Relaxed crystal structures

Ni3Pb2S2 (R-3m), relaxed in PBE:
{"group": "R-3m", "cell": {"a": 5.697, "c": 13.765}, "sites": [["Ni", "9d", 0.5, 0, 0.5], ["Pb", "3a", 0, 0, 0], ["Pb", "3b", 0, 0, 0.5], ["S", "6c", 0, 0, 0.2709]]}

Ti4Ni5Sb5 (I-4), relaxed in PBE:
{"group": "I-4", "cell": {"a": 9.321, "c": 5.931}, "sites": [["Ti", "8g", 0.4012, 0.2008, 0.0028], ["Ni", "8g", 0.2086, 0.1054, 0.2664], ["Ni", "2c", 0, 0.5, 0.25], ["Sb", "8g", 0.2878, 0.9078, -0.0049], ["Sb", "2b", 0, 0, 0.5]]}

Ti3Ni4Sb4 (I-42m), relaxed in PBE:
{"group": "I-42m", "cell": {"a": 5.923, "c": 11.708}, "sites": [["Ti", "2b", 0, 0, 0.5], ["Ti", "4d", 0, 0.5, 0.25], ["Ni", "8i", 0.2639, 0.2639, 0.1293], ["Sb", "4c", 0, 0.5, 0], ["Sb", "4e", 0, 0, 0.2357]]}

Ni3Bi2S2 (C2/m), relaxed in PBE:
{"group": "C2/m", "cell": {"a": 11.157, "b": 8.138, "c": 8.043, "beta": 134.03}, "sites": [["Ni", "4e", 0.25, 0.25, 0], ["Ni", "4g", 0, 0.2619, 0], ["Ni", "4i", 0.2644, 0, 0.28], ["Bi", "4i", -0.008, 0, 0.2291], ["Bi", "4i", 0.4982, 0, 0.2458], ["S", "8j", 0.2704, 0.268, 0.2894]]}

MgVNi2Sb2 (I-42d), relaxed in PBE:
{"group": "I-42d", "cell": {"a": 5.984, "c": 11.92}, "sites": [["Mg", "4a", 0, 0, 0], ["V", "4b", 0, 0, 0.5], ["Ni", "8d", 0.2664, 0.25, 0.125], ["Sb", "8c", 0, 0, 0.2484]]}

SrNiSi2 (Cmcm), relaxed in PBE:
{"group": "Cmcm", "cell": {"a": 4.302, "b": 17.022, "c": 4.041}, "sites": [["Sr", "4c", 0, 0.1074, 0.25], ["Ni", "4c", 0, 0.319, 0.25], ["Si", "4c", 0, 0.4587, 0.25], ["Si", "4c", 0, 0.75, 0.25]]}
